Relaxed structures from a DFT study of interstitial C at the 1/2⟨110⟩ 60° dislocation in Ir (Fm-3m)

They can include metastable forms and reference structures, such as a clean host or a free molecule. Learned potentials proposed many of the starting structures, and made any amorphous part.

The defect in the dipole's cell (CIr630), relaxed in PBEsol with the first 417 atoms held:
631
Lattice="41.2196 0 -0.6772 1.2199 26.5685 0.7014 0 0 8.1259" pbc="T T T"
Ir 24.336 1.26 -0.314
Ir 26.027 3.374 -0.24
Ir 32.51 5.323 -0.163
Ir 27.737 5.492 -0.171
Ir 22.82 5.698 -0.175
Ir 34.148 7.5 -0.118
Ir 38.822 7.468 -0.115
Ir 29.502 7.641 -0.119
Ir 24.94 7.872 -0.109
Ir 20.484 8.04 -0.073
Ir 35.735 9.694 -0.085
Ir 40.367 9.702 -0.11
Ir 31.114 9.81 -0.072
Ir 26.536 10.019 -0.053
Ir 16.011 7.983 0.024
Ir 21.998 10.23 -0.01
Ir 28.119 12.183 -0.007
Ir 23.564 12.403 0.025
Ir 17.475 10.246 0.074
Ir 19.005 12.484 0.07
Ir 25.146 14.57 0.064
Ir 15.953 14.682 0.139
Ir 20.551 14.695 0.09
Ir 22.118 16.889 0.12
Ir 12.946 10.178 0.213
Ir 14.444 12.432 0.158
Ir 11.351 14.57 0.23
Ir 23.715 19.074 0.159
Ir 25.382 21.24 0.206
Ir 11.497 7.925 0.259
Ir 9.859 12.287 0.304
Ir 23.893 25.694 0.313
Ir 8.376 9.992 0.387
Ir 5.27 12.09 0.448
Ir 6.76 14.384 0.36
Ir 2.274 7.549 0.544
Ir 6.922 7.704 0.468
Ir 3.773 9.811 0.503
Ir 3.997 3.19 0.607
Ir 0.762 5.301 0.563
Ir 5.506 5.436 0.586
Ir 7.292 1.122 0.678
Ir 8.803 3.365 0.669
Ir 10.305 5.602 0.677
Ir 12.145 1.304 0.775
Ir 17.028 1.386 0.948
Ir 13.699 3.519 0.879
Ir 21.9 1.357 1.022
Ir 18.641 3.585 1.041
Ir 28.447 3.265 1.122
Ir 23.597 3.489 1.104
Ir 15.245 5.711 1.092
Ir 39.614 5.263 1.228
Ir 30.131 5.398 1.186
Ir 25.317 5.599 1.183
Ir 20.22 5.746 1.175
Ir 36.484 7.469 1.239
Ir 41.159 7.496 1.235
Ir 31.819 7.558 1.235
Ir 27.206 7.746 1.238
Ir 18.258 8.008 1.315
Ir 22.705 7.995 1.259
Ir 33.421 9.737 1.276
Ir 38.051 9.682 1.26
Ir 28.818 9.905 1.289
Ir 24.265 10.141 1.319
Ir 30.401 12.073 1.334
Ir 19.733 10.259 1.379
Ir 25.842 12.299 1.363
Ir 21.284 12.469 1.398
Ir 27.432 14.466 1.405
Ir 22.851 14.649 1.43
Ir 6.988 25.452 1.382
Ir 13.752 7.978 1.495
Ir 15.216 10.219 1.49
Ir 16.726 12.467 1.462
Ir 13.652 14.636 1.533
Ir 18.251 14.704 1.465
Ir 24.428 16.827 1.468
Ir 15.171 16.891 1.512
Ir 19.802 16.921 1.481
Ir 12.038 19.034 1.535
Ir 16.707 19.131 1.51
Ir 21.382 19.122 1.511
Ir 8.789 21.141 1.481
Ir 13.537 21.285 1.504
Ir 18.272 21.353 1.531
Ir 10.291 23.387 1.456
Ir 15.081 23.522 1.514
Ir 11.82 25.629 1.454
Ir 12.154 12.372 1.579
Ir 9.054 14.484 1.645
Ir 10.546 16.768 1.584
Ir 7.398 18.868 1.626
Ir 23.007 21.306 1.554
Ir 24.653 23.467 1.613
Ir 19.867 23.557 1.579
Ir 16.652 25.742 1.564
Ir 21.483 25.749 1.647
Ir 9.222 7.81 1.74
Ir 10.664 10.097 1.656
Ir 7.565 12.187 1.735
Ir 5.95 16.577 1.71
Ir 26.309 25.604 1.682
Ir 6.079 9.893 1.807
Ir 4.466 14.286 1.794
Ir 1.602 3.119 1.934
Ir 3.131 5.362 1.928
Ir 4.603 7.618 1.871
Ir 1.461 9.747 1.895
Ir 2.972 12.011 1.86
Ir 4.875 1.031 1.997
Ir 6.399 3.274 1.99
Ir 7.892 5.521 1.958
Ir 9.719 1.218 2.072
Ir 11.224 3.461 2.081
Ir 14.583 1.353 2.225
Ir 19.468 1.397 2.347
Ir 16.165 3.555 2.34
Ir 12.782 5.647 2.277
Ir 24.336 1.26 2.395
Ir 21.138 3.581 2.435
Ir 26.027 3.374 2.469
Ir 32.51 5.323 2.546
Ir 27.737 5.492 2.538
Ir 17.706 5.741 2.507
Ir 22.82 5.698 2.534
Ir 34.148 7.5 2.59
Ir 38.822 7.468 2.594
Ir 29.502 7.641 2.589
Ir 24.94 7.872 2.6
Ir 20.484 8.04 2.636
Ir 35.735 9.694 2.624
Ir 40.367 9.702 2.598
Ir 31.114 9.81 2.636
Ir 16.011 7.983 2.732
Ir 26.536 10.019 2.656
Ir 21.998 10.23 2.698
Ir 28.119 12.183 2.702
Ir 23.564 12.403 2.733
Ir 17.475 10.246 2.783
Ir 19.005 12.484 2.778
Ir 25.146 14.57 2.772
Ir 15.953 14.682 2.848
Ir 20.551 14.695 2.799
Ir 17.486 16.921 2.847
Ir 22.118 16.889 2.828
Ir 6.395 21.055 2.807
Ir 11.166 21.22 2.848
Ir 7.888 23.301 2.78
Ir 12.688 23.464 2.837
Ir 9.407 25.544 2.772
Ir 12.946 10.178 2.922
Ir 14.444 12.432 2.867
Ir 11.351 14.57 2.938
Ir 12.857 16.839 2.896
Ir 9.711 18.96 2.923
Ir 14.371 19.093 2.871
Ir 19.045 19.142 2.863
Ir 23.715 19.074 2.867
Ir 25.382 21.24 2.915
Ir 15.905 21.333 2.87
Ir 20.639 21.343 2.898
Ir 17.475 23.554 2.904
Ir 14.233 25.7 2.857
Ir 11.497 7.925 2.968
Ir 9.859 12.287 3.013
Ir 8.244 16.68 2.993
Ir 22.258 23.529 2.953
Ir 23.893 25.694 3.022
Ir 19.07 25.762 2.969
Ir 8.376 9.992 3.096
Ir 6.76 14.384 3.069
Ir 6.922 7.704 3.177
Ir 3.773 9.811 3.212
Ir 5.27 12.09 3.156
Ir 3.997 3.19 3.316
Ir 0.762 5.301 3.272
Ir 5.506 5.436 3.295
Ir 2.274 7.549 3.253
Ir 7.292 1.122 3.386
Ir 8.803 3.365 3.377
Ir 10.305 5.602 3.386
Ir 12.145 1.304 3.484
Ir 13.699 3.519 3.587
Ir 17.028 1.386 3.657
Ir 21.9 1.357 3.731
Ir 18.641 3.585 3.749
Ir 28.447 3.265 3.831
Ir 23.597 3.489 3.813
Ir 15.245 5.711 3.801
Ir 39.614 5.263 3.937
Ir 30.131 5.398 3.894
Ir 25.317 5.599 3.892
Ir 20.22 5.746 3.883
Ir 36.484 7.469 3.947
Ir 41.159 7.496 3.944
Ir 31.819 7.558 3.943
Ir 27.206 7.746 3.947
Ir 18.258 8.008 4.023
Ir 22.705 7.995 3.968
Ir 33.421 9.737 3.985
Ir 38.051 9.682 3.968
Ir 28.818 9.905 3.998
Ir 24.265 10.141 4.028
Ir 30.401 12.073 4.043
Ir 19.733 10.259 4.088
Ir 25.842 12.299 4.071
Ir 21.284 12.469 4.106
Ir 27.432 14.466 4.114
Ir 22.851 14.649 4.139
Ir 6.988 25.452 4.091
Ir 13.752 7.978 4.203
Ir 15.216 10.219 4.199
Ir 16.726 12.467 4.17
Ir 13.652 14.636 4.241
Ir 18.251 14.704 4.174
Ir 24.428 16.827 4.177
Ir 15.171 16.891 4.221
Ir 19.802 16.921 4.19
Ir 12.038 19.034 4.244
Ir 16.707 19.132 4.218
Ir 21.382 19.122 4.219
Ir 8.789 21.141 4.19
Ir 13.537 21.285 4.213
Ir 18.272 21.353 4.239
Ir 10.291 23.387 4.164
Ir 15.081 23.522 4.222
Ir 11.82 25.629 4.163
Ir 12.154 12.372 4.288
Ir 10.546 16.768 4.292
Ir 7.398 18.868 4.335
Ir 23.007 21.306 4.263
Ir 24.653 23.467 4.322
Ir 19.867 23.557 4.287
Ir 16.652 25.742 4.273
Ir 9.222 7.81 4.449
Ir 10.664 10.097 4.365
Ir 7.565 12.187 4.444
Ir 9.054 14.484 4.353
Ir 5.95 16.577 4.419
Ir 26.309 25.604 4.39
Ir 21.483 25.749 4.355
Ir 6.079 9.893 4.516
Ir 4.466 14.286 4.503
Ir 1.602 3.119 4.642
Ir 3.131 5.362 4.637
Ir 4.603 7.618 4.579
Ir 1.461 9.747 4.604
Ir 2.972 12.011 4.569
Ir 4.875 1.031 4.705
Ir 6.399 3.274 4.699
Ir 7.892 5.521 4.667
Ir 9.719 1.218 4.78
Ir 11.224 3.461 4.79
Ir 14.583 1.353 4.933
Ir 16.165 3.555 5.048
Ir 12.782 5.647 4.985
Ir 24.336 1.26 5.103
Ir 19.468 1.397 5.056
Ir 21.138 3.581 5.144
Ir 26.027 3.374 5.178
Ir 27.737 5.492 5.246
Ir 17.706 5.741 5.216
Ir 22.82 5.698 5.243
Ir 32.51 5.323 5.254
Ir 34.148 7.5 5.299
Ir 38.822 7.468 5.302
Ir 29.502 7.641 5.298
Ir 24.94 7.872 5.308
Ir 20.484 8.04 5.344
Ir 35.735 9.694 5.333
Ir 40.367 9.702 5.307
Ir 31.114 9.81 5.345
Ir 16.011 7.983 5.441
Ir 26.536 10.019 5.365
Ir 21.998 10.23 5.407
Ir 28.119 12.183 5.411
Ir 23.564 12.403 5.442
Ir 17.475 10.246 5.492
Ir 19.005 12.484 5.487
Ir 25.146 14.57 5.481
Ir 20.551 14.695 5.508
Ir 22.118 16.889 5.537
Ir 6.395 21.055 5.516
Ir 7.888 23.301 5.489
Ir 12.688 23.464 5.546
Ir 9.407 25.544 5.481
Ir 12.946 10.178 5.63
Ir 14.444 12.432 5.576
Ir 11.351 14.57 5.647
Ir 15.953 14.682 5.556
Ir 12.857 16.839 5.605
Ir 17.486 16.921 5.556
Ir 9.711 18.96 5.631
Ir 14.371 19.093 5.58
Ir 19.045 19.142 5.572
Ir 23.715 19.074 5.576
Ir 11.166 21.22 5.557
Ir 25.382 21.24 5.623
Ir 15.905 21.333 5.579
Ir 20.639 21.343 5.607
Ir 17.475 23.554 5.613
Ir 14.233 25.7 5.565
Ir 11.497 7.925 5.676
Ir 9.859 12.287 5.722
Ir 8.244 16.68 5.702
Ir 22.258 23.529 5.662
Ir 23.893 25.694 5.73
Ir 19.07 25.762 5.678
Ir 8.376 9.992 5.804
Ir 6.76 14.384 5.778
Ir 6.922 7.704 5.885
Ir 3.773 9.811 5.921
Ir 5.27 12.09 5.865
Ir 3.997 3.19 6.024
Ir 0.762 5.301 5.981
Ir 5.506 5.436 6.003
Ir 2.274 7.549 5.961
Ir 7.292 1.122 6.095
Ir 8.803 3.365 6.086
Ir 10.305 5.602 6.094
Ir 12.145 1.304 6.192
Ir 13.699 3.519 6.296
Ir 17.028 1.386 6.366
Ir 21.9 1.357 6.439
Ir 28.447 3.265 6.539
Ir 23.597 3.489 6.521
Ir 18.641 3.585 6.458
Ir 15.245 5.711 6.509
Ir 39.614 5.263 6.645
Ir 30.131 5.398 6.603
Ir 25.317 5.599 6.6
Ir 20.22 5.746 6.592
Ir 36.484 7.469 6.656
Ir 41.159 7.496 6.652
Ir 31.819 7.558 6.652
Ir 27.206 7.746 6.655
Ir 18.258 8.008 6.732
Ir 22.705 7.995 6.677
Ir 33.421 9.737 6.694
Ir 38.051 9.682 6.677
Ir 28.818 9.905 6.707
Ir 24.265 10.141 6.737
Ir 19.733 10.259 6.796
Ir 30.401 12.073 6.752
Ir 25.842 12.299 6.78
Ir 21.284 12.469 6.815
Ir 27.432 14.466 6.823
Ir 22.851 14.649 6.848
Ir 6.988 25.452 6.799
Ir 13.752 7.978 6.912
Ir 15.216 10.219 6.908
Ir 16.726 12.467 6.879
Ir 18.251 14.704 6.882
Ir 24.428 16.827 6.886
Ir 15.171 16.891 6.929
Ir 19.802 16.921 6.899
Ir 16.707 19.132 6.927
Ir 21.382 19.122 6.928
Ir 8.789 21.141 6.899
Ir 13.537 21.285 6.922
Ir 18.272 21.353 6.948
Ir 10.291 23.387 6.873
Ir 15.081 23.522 6.931
Ir 11.82 25.629 6.871
Ir 12.154 12.372 6.997
Ir 13.652 14.636 6.95
Ir 10.546 16.768 7.001
Ir 7.398 18.868 7.043
Ir 12.038 19.034 6.952
Ir 23.007 21.306 6.971
Ir 24.653 23.467 7.03
Ir 19.867 23.557 6.996
Ir 16.652 25.742 6.982
Ir 10.664 10.097 7.074
Ir 9.054 14.484 7.062
Ir 5.95 16.577 7.128
Ir 26.309 25.604 7.099
Ir 21.483 25.749 7.064
Ir 9.222 7.81 7.158
Ir 6.079 9.893 7.224
Ir 7.565 12.187 7.153
Ir 4.466 14.286 7.211
Ir 3.131 5.362 7.346
Ir 4.603 7.618 7.288
Ir 1.461 9.747 7.313
Ir 2.972 12.011 7.277
Ir 4.875 1.031 7.414
Ir 1.602 3.119 7.351
Ir 6.399 3.274 7.407
Ir 7.892 5.521 7.376
Ir 9.719 1.218 7.489
Ir 11.224 3.461 7.498
Ir 14.583 1.353 7.642
Ir 12.782 5.647 7.694
Ir 19.468 1.397 7.765
Ir 16.165 3.555 7.757
Ir 21.138 3.581 7.852
Ir 17.706 5.741 7.925
Ir 6.395 21.055 8.225
Ir 7.888 23.301 8.198
Ir 9.407 25.544 8.19
Ir 12.857 16.839 8.313
Ir 17.486 16.921 8.265
Ir 9.711 18.96 8.34
Ir 14.371 19.093 8.289
Ir 19.045 19.142 8.28
Ir 11.166 21.22 8.266
Ir 15.905 21.333 8.287
Ir 20.639 21.343 8.316
Ir 12.688 23.464 8.254
Ir 17.475 23.554 8.321
Ir 14.233 25.7 8.274
Ir 8.244 16.68 8.411
Ir 22.258 23.529 8.371
Ir 19.07 25.762 8.387
Ir 34.02 0.859 -0.259
Ir 29.18 1.053 -0.291
Ir 38.837 0.836 -0.175
Ir 35.645 3.042 -0.185
Ir 30.854 3.173 -0.223
Ir 40.421 3.064 -0.126
Ir 37.246 5.249 -0.139
Ir 37.294 11.893 -0.066
Ir 38.829 14.119 -0.058
Ir 40.35 16.359 -0.082
Ir 41.828 18.598 -0.088
Ir 32.692 11.986 -0.032
Ir 34.269 14.16 0.001
Ir 29.712 14.354 0.037
Ir 35.839 16.329 0.024
Ir 31.298 16.523 0.079
Ir 26.731 16.739 0.107
Ir 37.335 18.571 0.074
Ir 32.901 18.688 0.134
Ir 28.349 18.906 0.156
Ir 34.864 20.811 0.197
Ir 30.079 21.055 0.195
Ir 40.385 20.875 0.306
Ir 36.736 22.906 0.304
Ir 31.849 23.189 0.279
Ir 27.04 23.385 0.268
Ir 28.719 25.51 0.337
Ir 3.669 16.475 0.44
Ir 33.566 25.296 0.362
Ir 2.176 14.204 0.511
Ir 41.839 23.088 0.515
Ir 38.45 25.159 0.456
Ir 2.469 0.957 0.607
Ir 0.673 11.947 0.552
Ir 36.423 0.815 1.133
Ir 31.601 0.949 1.076
Ir 26.759 1.157 1.052
Ir 33.255 3.089 1.145
Ir 38.032 3.038 1.197
Ir 34.881 5.266 1.203
Ir 41.11 14.15 1.25
Ir 34.99 11.923 1.307
Ir 39.593 11.907 1.263
Ir 36.552 14.105 1.33
Ir 38.096 16.333 1.327
Ir 3.978 20.99 1.339
Ir 2.152 25.296 1.282
Ir 31.989 14.251 1.375
Ir 33.563 16.407 1.412
Ir 39.583 18.607 1.371
Ir 5.49 23.212 1.392
Ir 29.021 16.636 1.451
Ir 35.131 18.539 1.464
Ir 30.636 18.796 1.5
Ir 26.039 18.997 1.513
Ir 37.913 20.799 1.549
Ir 32.412 20.95 1.535
Ir 27.729 21.153 1.564
Ir 34.29 23.062 1.642
Ir 29.434 23.288 1.629
Ir 36.004 25.184 1.746
Ir 31.135 25.404 1.701
Ir 2.846 18.651 1.84
Ir 39.421 23.024 1.79
Ir 0.055 0.894 1.914
Ir 1.394 16.399 1.877
Ir 40.936 25.245 1.876
Ir 29.181 1.052 2.417
Ir 38.853 0.847 2.535
Ir 34.017 0.859 2.453
Ir 35.646 3.042 2.524
Ir 30.855 3.172 2.486
Ir 1.525 20.937 2.492
Ir 40.425 3.068 2.582
Ir 37.246 5.249 2.57
Ir 37.293 11.894 2.643
Ir 40.348 16.36 2.628
Ir 41.825 18.594 2.624
Ir 32.691 11.985 2.676
Ir 38.829 14.119 2.652
Ir 34.269 14.158 2.709
Ir 29.71 14.351 2.745
Ir 35.838 16.327 2.735
Ir 3.063 23.131 2.673
Ir 4.567 25.363 2.697
Ir 31.294 16.519 2.788
Ir 26.732 16.739 2.815
Ir 37.359 18.516 2.774
Ir 32.896 18.692 2.847
Ir 28.349 18.905 2.865
Ir 34.666 20.745 2.909
Ir 30.096 21.059 2.919
C 36.553 21.1 2.948
Ir 40.359 20.872 3.042
Ir 31.855 23.185 2.987
Ir 27.04 23.385 2.977
Ir 28.72 25.509 3.046
Ir 3.669 16.475 3.148
Ir 5.109 18.755 3.075
Ir 36.847 23.073 3.058
Ir 33.563 25.292 3.071
Ir 2.176 14.204 3.22
Ir 41.832 23.086 3.227
Ir 38.521 25.198 3.171
Ir 2.467 0.956 3.316
Ir 0.673 11.947 3.26
Ir 36.426 0.818 3.843
Ir 31.601 0.948 3.784
Ir 26.759 1.157 3.76
Ir 38.032 3.039 3.904
Ir 33.255 3.089 3.854
Ir 34.881 5.267 3.912
Ir 34.99 11.923 4.016
Ir 39.593 11.906 3.971
Ir 36.552 14.105 4.04
Ir 41.11 14.149 3.958
Ir 38.095 16.331 4.048
Ir 2.148 25.294 3.993
Ir 31.989 14.251 4.082
Ir 33.563 16.406 4.121
Ir 39.576 18.603 4.095
Ir 3.985 20.987 4.053
Ir 5.487 23.212 4.1
Ir 29.021 16.637 4.16
Ir 35.137 18.53 4.175
Ir 30.635 18.795 4.212
Ir 26.04 18.997 4.221
Ir 37.93 20.825 4.308
Ir 32.418 20.957 4.297
Ir 27.73 21.153 4.272
Ir 29.435 23.288 4.337
Ir 34.29 23.065 4.355
Ir 31.136 25.405 4.411
Ir 2.845 18.651 4.549
Ir 39.411 23.024 4.519
Ir 36.016 25.186 4.461
Ir 0.053 0.894 4.625
Ir 1.395 16.398 4.585
Ir 40.928 25.241 4.589
Ir 29.18 1.053 5.125
Ir 38.838 0.837 5.245
Ir 34.02 0.857 5.164
Ir 35.645 3.042 5.233
Ir 30.855 3.173 5.194
Ir 1.523 20.933 5.197
Ir 40.421 3.064 5.292
Ir 37.246 5.249 5.279
Ir 40.35 16.356 5.335
Ir 41.824 18.595 5.335
Ir 37.294 11.893 5.351
Ir 32.691 11.986 5.385
Ir 38.829 14.115 5.362
Ir 34.269 14.157 5.418
Ir 35.838 16.326 5.448
Ir 3.06 23.131 5.379
Ir 4.567 25.363 5.406
Ir 29.712 14.354 5.453
Ir 31.299 16.523 5.497
Ir 26.731 16.739 5.524
Ir 37.333 18.571 5.503
Ir 32.904 18.689 5.554
Ir 28.348 18.906 5.573
Ir 34.859 20.815 5.629
Ir 30.082 21.058 5.639
Ir 31.848 23.189 5.697
Ir 27.039 23.385 5.685
Ir 5.111 18.755 5.782
Ir 40.369 20.873 5.771
Ir 36.751 22.914 5.768
Ir 33.566 25.295 5.78
Ir 28.718 25.51 5.754
Ir 2.177 14.203 5.928
Ir 3.669 16.474 5.856
Ir 41.838 23.082 5.944
Ir 38.456 25.164 5.874
Ir 2.467 0.956 6.024
Ir 0.673 11.947 5.968
Ir 31.604 0.949 6.493
Ir 26.759 1.158 6.47
Ir 36.426 0.815 6.552
Ir 38.03 3.037 6.614
Ir 33.252 3.097 6.562
Ir 34.882 5.268 6.62
Ir 34.99 11.922 6.725
Ir 39.594 11.903 6.681
Ir 36.552 14.1 6.748
Ir 41.11 14.148 6.667
Ir 38.096 16.333 6.749
Ir 2.147 25.294 6.703
Ir 31.989 14.25 6.791
Ir 33.566 16.411 6.83
Ir 39.573 18.597 6.795
Ir 3.986 20.991 6.758
Ir 5.494 23.214 6.808
Ir 29.021 16.636 6.868
Ir 35.13 18.546 6.883
Ir 30.635 18.793 6.918
Ir 26.038 18.996 6.93
Ir 37.889 20.832 7.001
Ir 32.468 20.962 6.98
Ir 27.721 21.154 6.981
Ir 29.44 23.292 7.045
Ir 34.308 23.06 7.061
Ir 31.138 25.408 7.119
Ir 39.366 23.016 7.218
Ir 36.015 25.183 7.169
Ir 0.052 0.892 7.332
Ir 1.395 16.397 7.293
Ir 2.851 18.65 7.253
Ir 40.924 25.238 7.296
Ir 1.591 20.939 7.921
Ir 3.077 23.142 8.09
Ir 4.577 25.367 8.115
Ir 5.11 18.754 8.493
